Relaxed surfaces of Mo13C10 (Immm)

Miller indices refer to the conventional cell with roughly a = 2.9 Å, b = 2.9 Å, c = 59.5 Å. A slab's termination, or an adsorbate's site, needn't be the most stable one. Unless it was free, the lattice is the bulk crystal's, which may come from another functional.

A (001) slab (10 C and 13 Mo atoms), relaxed in RPBE:
23
Lattice="2.9072 0 0 0 2.973 0 0 0 42.634" pbc="T T F"
C 0 0 7.235
Mo 1.454 1.487 7.564
Mo 0 0 9.443
Mo 1.454 1.487 11.366
C 0 0 12.07
Mo 1.454 0 13.808
C 0 1.487 14.633
Mo 1.454 1.487 16.316
C 0 0 17.147
Mo 1.454 0 18.818
C 0 1.487 19.653
Mo 1.454 1.487 21.317
C 0 1.487 22.981
Mo 1.454 0 23.816
C 0 0 25.487
Mo 1.454 1.487 26.318
C 0 1.487 28.001
Mo 1.454 0 28.826
C 0 0 30.564
Mo 1.454 1.487 31.268
Mo 0 0 33.191
Mo 1.454 1.487 35.07
C 0 0 35.399

A (001) slab with H added as an adsorbate (50 C, 1 H and 65 Mo atoms), relaxed in RPBE with the first 60 atoms held:
116
Lattice="-5.8143 2.973 0 -2.9072 -5.9461 0 0 0 42.634" pbc="T T F"
C -5.814 -2.973 5.985
C -2.907 -2.973 5.985
C -5.814 0 5.985
C -2.907 0 5.985
C 0 0 5.985
Mo -4.361 -4.46 6.314
Mo -7.268 -1.487 6.314
Mo -4.361 -1.487 6.314
Mo -1.454 -1.487 6.314
Mo -4.361 1.487 6.314
Mo -5.814 -2.973 8.193
Mo -2.907 -2.973 8.193
Mo -5.814 0 8.193
Mo -2.907 0 8.193
Mo 0 0 8.193
Mo -4.361 -4.46 10.116
Mo -7.268 -1.487 10.116
Mo -4.361 -1.487 10.116
Mo -1.454 -1.487 10.116
Mo -4.361 1.487 10.116
C -5.814 -2.973 10.82
C -2.907 -2.973 10.82
C -5.814 0 10.82
C -2.907 0 10.82
C 0 0 10.82
Mo -7.268 -2.973 12.558
Mo -4.361 -2.973 12.558
Mo -1.454 -2.973 12.558
Mo -4.361 0 12.558
Mo -1.454 0 12.558
C -2.907 -4.46 13.383
C -5.814 -1.487 13.383
C -2.907 -1.487 13.383
C -5.814 1.487 13.383
C -2.907 1.487 13.383
Mo -4.361 -4.46 15.066
Mo -7.268 -1.487 15.066
Mo -4.361 -1.487 15.066
Mo -1.454 -1.487 15.066
Mo -4.361 1.487 15.066
C -5.814 -2.973 15.897
C -2.907 -2.973 15.897
C -5.814 0 15.897
C -2.907 0 15.897
C 0 0 15.897
Mo -7.268 -2.973 17.568
Mo -4.361 -2.973 17.568
Mo -1.454 -2.973 17.568
Mo -4.361 0 17.568
Mo -1.454 0 17.568
C -2.907 -4.46 18.403
C -5.814 -1.487 18.403
C -2.907 -1.487 18.403
C -5.814 1.487 18.403
C -2.907 1.487 18.403
Mo -4.361 -4.46 20.067
Mo -7.268 -1.487 20.067
Mo -4.361 -1.487 20.067
Mo -1.454 -1.487 20.067
Mo -4.361 1.487 20.067
C -2.907 -4.46 21.732
C -5.814 -1.486 21.732
C -2.907 -1.487 21.732
C -5.814 1.487 21.732
C -2.907 1.487 21.732
Mo -7.268 -2.973 22.567
Mo -4.361 -2.973 22.567
Mo -1.454 -2.973 22.567
Mo -4.361 0 22.567
Mo -1.454 0 22.567
C -5.814 -2.973 24.238
C -2.907 -2.974 24.238
C -5.814 0.001 24.238
C -2.907 0 24.238
C 0 0 24.239
Mo -4.36 -4.46 25.071
Mo -7.268 -1.487 25.071
Mo -4.361 -1.487 25.069
Mo -1.453 -1.486 25.071
Mo -4.361 1.487 25.071
C -2.907 -4.462 26.757
C -5.817 -1.487 26.75
C -2.905 -1.486 26.75
C -5.815 1.489 26.757
C -2.907 1.487 26.751
Mo -7.264 -2.972 27.585
Mo -4.362 -2.972 27.578
Mo -1.454 -2.973 27.578
Mo -4.36 -0.001 27.578
Mo -1.457 -0.001 27.585
C -5.813 -2.97 29.311
C -2.909 -2.974 29.315
C -5.813 0.001 29.315
C -2.909 -0.003 29.311
C 0 0 29.364
Mo -4.367 -4.456 30.021
Mo -7.262 -1.483 30.021
Mo -4.361 -1.487 30.017
Mo -1.46 -1.49 30.021
Mo -4.355 1.483 30.021
Mo -2.903 -2.957 31.938
Mo -5.818 -0.016 31.938
Mo 0 0 31.856
Mo -5.807 -2.984 31.95
Mo -2.915 0.011 31.95
Mo -4.36 -4.456 33.835
Mo -7.27 -1.489 33.827
Mo -4.361 -1.487 33.82
Mo -1.451 -1.484 33.827
Mo -4.361 1.483 33.835
C -2.892 -2.965 34.137
C -5.829 -0.008 34.137
C -5.808 -2.987 34.154
C -2.913 0.014 34.154
C 0 0 34.56
H 0 0 35.677

A (001) slab with H added as an adsorbate (50 C, 1 H and 65 Mo atoms), relaxed in RPBE with the first 60 atoms held:
116
Lattice="-5.8143 2.973 0 -2.9072 -5.9461 0 0 0 42.634" pbc="T T F"
C -5.814 -2.973 5.985
C -2.907 -2.973 5.985
C -5.814 0 5.985
C -2.907 0 5.985
C 0 0 5.985
Mo -4.361 -4.46 6.314
Mo -7.268 -1.487 6.314
Mo -4.361 -1.487 6.314
Mo -1.454 -1.487 6.314
Mo -4.361 1.487 6.314
Mo -5.814 -2.973 8.193
Mo -2.907 -2.973 8.193
Mo -5.814 0 8.193
Mo -2.907 0 8.193
Mo 0 0 8.193
Mo -4.361 -4.46 10.116
Mo -7.268 -1.487 10.116
Mo -4.361 -1.487 10.116
Mo -1.454 -1.487 10.116
Mo -4.361 1.487 10.116
C -5.814 -2.973 10.82
C -2.907 -2.973 10.82
C -5.814 0 10.82
C -2.907 0 10.82
C 0 0 10.82
Mo -7.268 -2.973 12.558
Mo -4.361 -2.973 12.558
Mo -1.454 -2.973 12.558
Mo -4.361 0 12.558
Mo -1.454 0 12.558
C -2.907 -4.46 13.383
C -5.814 -1.487 13.383
C -2.907 -1.487 13.383
C -5.814 1.487 13.383
C -2.907 1.487 13.383
Mo -4.361 -4.46 15.066
Mo -7.268 -1.487 15.066
Mo -4.361 -1.487 15.066
Mo -1.454 -1.487 15.066
Mo -4.361 1.487 15.066
C -5.814 -2.973 15.897
C -2.907 -2.973 15.897
C -5.814 0 15.897
C -2.907 0 15.897
C 0 0 15.897
Mo -7.268 -2.973 17.568
Mo -4.361 -2.973 17.568
Mo -1.454 -2.973 17.568
Mo -4.361 0 17.568
Mo -1.454 0 17.568
C -2.907 -4.46 18.403
C -5.814 -1.487 18.403
C -2.907 -1.487 18.403
C -5.814 1.487 18.403
C -2.907 1.487 18.403
Mo -4.361 -4.46 20.067
Mo -7.268 -1.487 20.067
Mo -4.361 -1.487 20.067
Mo -1.454 -1.487 20.067
Mo -4.361 1.487 20.067
C -2.907 -4.46 21.732
C -5.814 -1.486 21.732
C -2.907 -1.487 21.732
C -5.814 1.487 21.732
C -2.907 1.487 21.732
Mo -7.268 -2.973 22.567
Mo -4.361 -2.973 22.566
Mo -1.454 -2.973 22.567
Mo -4.361 0 22.566
Mo -1.454 0 22.566
C -5.814 -2.973 24.237
C -2.907 -2.973 24.237
C -5.814 0 24.238
C -2.907 0 24.237
C 0 0 24.238
Mo -4.361 -4.46 25.069
Mo -7.268 -1.487 25.07
Mo -4.361 -1.486 25.069
Mo -1.454 -1.487 25.07
Mo -4.361 1.487 25.07
C -2.907 -4.46 26.752
C -5.814 -1.486 26.752
C -2.908 -1.486 26.751
C -5.814 1.487 26.752
C -2.907 1.486 26.751
Mo -7.268 -2.973 27.576
Mo -4.361 -2.973 27.576
Mo -1.454 -2.973 27.576
Mo -4.361 0 27.574
Mo -1.453 0 27.574
C -5.813 -2.97 29.315
C -2.908 -2.976 29.315
C -5.816 0.001 29.316
C -2.907 0 29.309
C -5.813 2.973 29.316
Mo -4.364 -4.462 30.016
Mo -7.268 -1.487 30.024
Mo -4.358 -1.484 30.016
Mo -1.456 -1.483 30.014
Mo -4.358 1.483 30.014
Mo -5.81 -2.976 31.929
Mo -2.912 -2.97 31.929
Mo -5.811 0.007 31.926
Mo -0.003 -0.007 31.926
Mo -2.907 0 31.965
Mo -4.366 -4.457 33.844
Mo -4.355 -1.489 33.844
Mo -1.451 -1.478 33.844
Mo -4.363 1.478 33.844
Mo -7.268 -1.487 33.922
C -5.803 -2.981 34.117
C -2.919 -2.965 34.117
C -5.809 0.013 34.115
C -5.82 2.96 34.115
C -2.907 0 34.198
H -7.268 -1.487 35.647

A (001) slab (50 C and 65 Mo atoms), relaxed in RPBE with the first 60 atoms held:
115
Lattice="-5.8143 2.973 0 -2.9072 -5.9461 0 0 0 42.634" pbc="T T F"
C -5.814 -2.973 5.985
C -2.907 -2.973 5.985
C -5.814 0 5.985
C -2.907 0 5.985
C 0 0 5.985
Mo -4.361 -4.46 6.314
Mo -7.268 -1.487 6.314
Mo -4.361 -1.487 6.314
Mo -1.454 -1.487 6.314
Mo -4.361 1.487 6.314
Mo -5.814 -2.973 8.193
Mo -2.907 -2.973 8.193
Mo -5.814 0 8.193
Mo -2.907 0 8.193
Mo 0 0 8.193
Mo -4.361 -4.46 10.116
Mo -7.268 -1.487 10.116
Mo -4.361 -1.487 10.116
Mo -1.454 -1.487 10.116
Mo -4.361 1.487 10.116
C -5.814 -2.973 10.82
C -2.907 -2.973 10.82
C -5.814 0 10.82
C -2.907 0 10.82
C 0 0 10.82
Mo -7.268 -2.973 12.558
Mo -4.361 -2.973 12.558
Mo -1.454 -2.973 12.558
Mo -4.361 0 12.558
Mo -1.454 0 12.558
C -2.907 -4.46 13.383
C -5.814 -1.487 13.383
C -2.907 -1.487 13.383
C -5.814 1.487 13.383
C -2.907 1.487 13.383
Mo -4.361 -4.46 15.066
Mo -7.268 -1.487 15.066
Mo -4.361 -1.487 15.066
Mo -1.454 -1.487 15.066
Mo -4.361 1.487 15.066
C -5.814 -2.973 15.897
C -2.907 -2.973 15.897
C -5.814 0 15.897
C -2.907 0 15.897
C 0 0 15.897
Mo -7.268 -2.973 17.568
Mo -4.361 -2.973 17.568
Mo -1.454 -2.973 17.568
Mo -4.361 0 17.568
Mo -1.454 0 17.568
C -2.907 -4.46 18.403
C -5.814 -1.487 18.403
C -2.907 -1.487 18.403
C -5.814 1.487 18.403
C -2.907 1.487 18.403
Mo -4.361 -4.46 20.067
Mo -7.268 -1.487 20.067
Mo -4.361 -1.487 20.067
Mo -1.454 -1.487 20.067
Mo -4.361 1.487 20.067
C -2.907 -4.46 21.731
C -5.814 -1.486 21.731
C -2.907 -1.487 21.731
C -5.814 1.487 21.731
C -2.907 1.487 21.731
Mo -7.268 -2.973 22.566
Mo -4.361 -2.973 22.566
Mo -1.454 -2.973 22.566
Mo -4.361 0 22.566
Mo -1.454 0 22.566
C -5.814 -2.973 24.237
C -2.907 -2.973 24.237
C -5.814 0 24.237
C -2.907 0 24.237
C 0 0 24.237
Mo -4.361 -4.46 25.069
Mo -7.268 -1.487 25.069
Mo -4.361 -1.487 25.069
Mo -1.454 -1.486 25.069
Mo -4.361 1.486 25.069
C -2.907 -4.46 26.751
C -5.814 -1.487 26.751
C -2.907 -1.486 26.751
C -5.814 1.487 26.751
C -2.907 1.487 26.751
Mo -7.268 -2.973 27.576
Mo -4.361 -2.973 27.576
Mo -1.454 -2.973 27.576
Mo -4.361 0 27.576
Mo -1.454 0 27.576
C -5.814 -2.973 29.314
C -2.907 -2.973 29.314
C -5.814 0 29.314
C -2.907 0 29.314
C 0 0 29.315
Mo -4.361 -4.46 30.016
Mo -7.268 -1.487 30.016
Mo -4.361 -1.487 30.016
Mo -1.454 -1.486 30.016
Mo -4.361 1.486 30.016
Mo -5.815 -2.973 31.938
Mo -2.907 -2.973 31.938
Mo -5.814 0 31.938
Mo -2.907 0 31.938
Mo 0 0 31.938
Mo -4.361 -4.46 33.818
Mo -7.268 -1.486 33.818
Mo -4.361 -1.487 33.818
Mo -1.453 -1.487 33.818
Mo -4.361 1.487 33.818
C -5.814 -2.973 34.15
C -2.907 -2.973 34.15
C -5.814 0 34.15
C -2.907 0 34.15
C 0 0 34.15

A (001) slab with CO added as an adsorbate (51 C, 65 Mo and 1 O atoms), relaxed in RPBE with the first 60 atoms held:
117
Lattice="-5.8143 2.973 0 -2.9072 -5.9461 0 0 0 42.634" pbc="T T F"
C -5.814 -2.973 5.985
C -2.907 -2.973 5.985
C -5.814 0 5.985
C -2.907 0 5.985
C 0 0 5.985
Mo -4.361 -4.46 6.314
Mo -7.268 -1.487 6.314
Mo -4.361 -1.487 6.314
Mo -1.454 -1.487 6.314
Mo -4.361 1.487 6.314
Mo -5.814 -2.973 8.193
Mo -2.907 -2.973 8.193
Mo -5.814 0 8.193
Mo -2.907 0 8.193
Mo 0 0 8.193
Mo -4.361 -4.46 10.116
Mo -7.268 -1.487 10.116
Mo -4.361 -1.487 10.116
Mo -1.454 -1.487 10.116
Mo -4.361 1.487 10.116
C -5.814 -2.973 10.82
C -2.907 -2.973 10.82
C -5.814 0 10.82
C -2.907 0 10.82
C 0 0 10.82
Mo -7.268 -2.973 12.558
Mo -4.361 -2.973 12.558
Mo -1.454 -2.973 12.558
Mo -4.361 0 12.558
Mo -1.454 0 12.558
C -2.907 -4.46 13.383
C -5.814 -1.487 13.383
C -2.907 -1.487 13.383
C -5.814 1.487 13.383
C -2.907 1.487 13.383
Mo -4.361 -4.46 15.066
Mo -7.268 -1.487 15.066
Mo -4.361 -1.487 15.066
Mo -1.454 -1.487 15.066
Mo -4.361 1.487 15.066
C -5.814 -2.973 15.897
C -2.907 -2.973 15.897
C -5.814 0 15.897
C -2.907 0 15.897
C 0 0 15.897
Mo -7.268 -2.973 17.568
Mo -4.361 -2.973 17.568
Mo -1.454 -2.973 17.568
Mo -4.361 0 17.568
Mo -1.454 0 17.568
C -2.907 -4.46 18.403
C -5.814 -1.487 18.403
C -2.907 -1.487 18.403
C -5.814 1.487 18.403
C -2.907 1.487 18.403
Mo -4.361 -4.46 20.067
Mo -7.268 -1.487 20.067
Mo -4.361 -1.487 20.067
Mo -1.454 -1.487 20.067
Mo -4.361 1.487 20.067
C -2.909 -4.458 21.732
C -5.816 -1.485 21.732
C -2.909 -1.485 21.732
C -5.816 1.488 21.732
C -2.909 1.488 21.732
Mo -7.27 -2.971 22.567
Mo -4.363 -2.971 22.567
Mo -1.456 -2.971 22.567
Mo -4.363 0.002 22.567
Mo -1.456 0.002 22.567
C -2.91 -5.943 24.238
C -5.817 -2.97 24.238
C -2.91 -2.97 24.238
C -5.817 0.003 24.238
C -2.91 0.003 24.238
Mo -4.364 -4.456 25.07
Mo -7.271 -1.483 25.07
Mo -4.364 -1.484 25.071
Mo -1.457 -1.483 25.071
Mo -4.364 1.489 25.07
C -5.819 -4.456 26.752
C -2.911 -4.455 26.752
C -5.819 -1.481 26.753
C -2.911 -1.482 26.753
C -5.818 1.49 26.753
Mo -7.272 -2.969 27.579
Mo -4.365 -2.969 27.576
Mo -1.458 -2.969 27.579
Mo -4.365 0.004 27.579
Mo -1.458 0.004 27.576
C -2.912 -5.939 29.313
C -5.821 -2.969 29.313
C -2.913 -2.968 29.314
C -5.82 0.005 29.317
C -2.912 0.005 29.314
Mo -4.366 -4.454 30.015
Mo -7.273 -1.479 30.022
Mo -4.367 -1.482 30.022
Mo -1.458 -1.48 30.022
Mo -4.366 1.49 30.022
Mo -2.922 -5.927 31.955
Mo -5.813 -2.979 31.955
Mo -2.926 -2.975 31.955
Mo -5.821 0.007 31.967
Mo -2.902 0.015 31.955
Mo -7.268 -1.475 33.829
Mo -4.37 -1.469 33.828
Mo -1.459 -1.489 33.829
Mo -4.376 1.49 33.83
Mo -4.368 -4.452 33.989
C -5.843 -2.947 34.132
C -2.9 -2.943 34.136
C -2.929 -0.015 34.137
C -5.8 2.962 34.132
C -5.821 0.007 34.2
C -4.371 -4.45 36.062
O -4.374 -4.448 37.216

A (001) slab with CO added as an adsorbate (51 C, 65 Mo and 1 O atoms), relaxed in RPBE with the first 60 atoms held:
117
Lattice="-5.8143 2.973 0 -2.9072 -5.9461 0 0 0 42.634" pbc="T T F"
C -5.814 -2.973 5.985
C -2.907 -2.973 5.985
C -5.814 0 5.985
C -2.907 0 5.985
C 0 0 5.985
Mo -4.361 -4.46 6.314
Mo -7.268 -1.487 6.314
Mo -4.361 -1.487 6.314
Mo -1.454 -1.487 6.314
Mo -4.361 1.487 6.314
Mo -5.814 -2.973 8.193
Mo -2.907 -2.973 8.193
Mo -5.814 0 8.193
Mo -2.907 0 8.193
Mo 0 0 8.193
Mo -4.361 -4.46 10.116
Mo -7.268 -1.487 10.116
Mo -4.361 -1.487 10.116
Mo -1.454 -1.487 10.116
Mo -4.361 1.487 10.116
C -5.814 -2.973 10.82
C -2.907 -2.973 10.82
C -5.814 0 10.82
C -2.907 0 10.82
C 0 0 10.82
Mo -7.268 -2.973 12.558
Mo -4.361 -2.973 12.558
Mo -1.454 -2.973 12.558
Mo -4.361 0 12.558
Mo -1.454 0 12.558
C -2.907 -4.46 13.383
C -5.814 -1.487 13.383
C -2.907 -1.487 13.383
C -5.814 1.487 13.383
C -2.907 1.487 13.383
Mo -4.361 -4.46 15.066
Mo -7.268 -1.487 15.066
Mo -4.361 -1.487 15.066
Mo -1.454 -1.487 15.066
Mo -4.361 1.487 15.066
C -5.814 -2.973 15.897
C -2.907 -2.973 15.897
C -5.814 0 15.897
C -2.907 0 15.897
C 0 0 15.897
Mo -7.268 -2.973 17.568
Mo -4.361 -2.973 17.568
Mo -1.454 -2.973 17.568
Mo -4.361 0 17.568
Mo -1.454 0 17.568
C -2.907 -4.46 18.403
C -5.814 -1.487 18.403
C -2.907 -1.487 18.403
C -5.814 1.487 18.403
C -2.907 1.487 18.403
Mo -4.361 -4.46 20.067
Mo -7.268 -1.487 20.067
Mo -4.361 -1.487 20.067
Mo -1.454 -1.487 20.067
Mo -4.361 1.487 20.067
C -2.907 -4.459 21.732
C -5.814 -1.486 21.732
C -2.907 -1.486 21.732
C -5.814 1.487 21.732
C -2.907 1.487 21.732
Mo -7.268 -2.973 22.567
Mo -4.361 -2.973 22.567
Mo -1.453 -2.973 22.567
Mo -4.361 0.001 22.567
Mo -1.453 0.001 22.567
C -5.814 -2.973 24.238
C -2.907 -2.973 24.238
C -5.814 0.001 24.238
C -2.907 0.001 24.238
C 0 0 24.239
Mo -4.36 -4.459 25.071
Mo -7.268 -1.486 25.071
Mo -4.36 -1.486 25.07
Mo -1.453 -1.486 25.071
Mo -4.361 1.487 25.071
C -5.814 -4.459 26.751
C -2.906 -4.46 26.756
C -5.815 -1.485 26.752
C -2.905 -1.487 26.752
C -5.814 1.488 26.756
Mo -7.265 -2.972 27.58
Mo -4.362 -2.971 27.578
Mo -1.453 -2.973 27.577
Mo -4.359 -0.001 27.578
Mo -1.455 0 27.58
C -5.81 -2.968 29.313
C -2.909 -2.971 29.318
C -5.811 -0.001 29.318
C -2.91 -0.004 29.313
C -2.906 -5.946 29.35
Mo -4.366 -4.459 30.017
Mo -7.263 -1.483 30.02
Mo -4.36 -1.486 30.023
Mo -1.457 -1.489 30.02
Mo -4.354 1.487 30.017
Mo -5.83 -2.986 31.949
Mo -2.904 -2.978 31.931
Mo -5.815 0.006 31.932
Mo -2.89 0.014 31.948
Mo -5.813 2.973 31.877
Mo -4.36 -1.486 33.837
Mo -4.348 -4.44 33.926
Mo -7.259 -1.502 33.913
Mo -1.46 -1.47 33.913
Mo -4.371 1.468 33.925
C -5.801 -3.001 34.136
C -2.874 -2.952 34.113
C -5.844 -0.02 34.114
C -2.918 0.029 34.136
C -8.72 -2.971 34.96
C -5.813 2.969 36.295
O -5.814 2.964 37.473
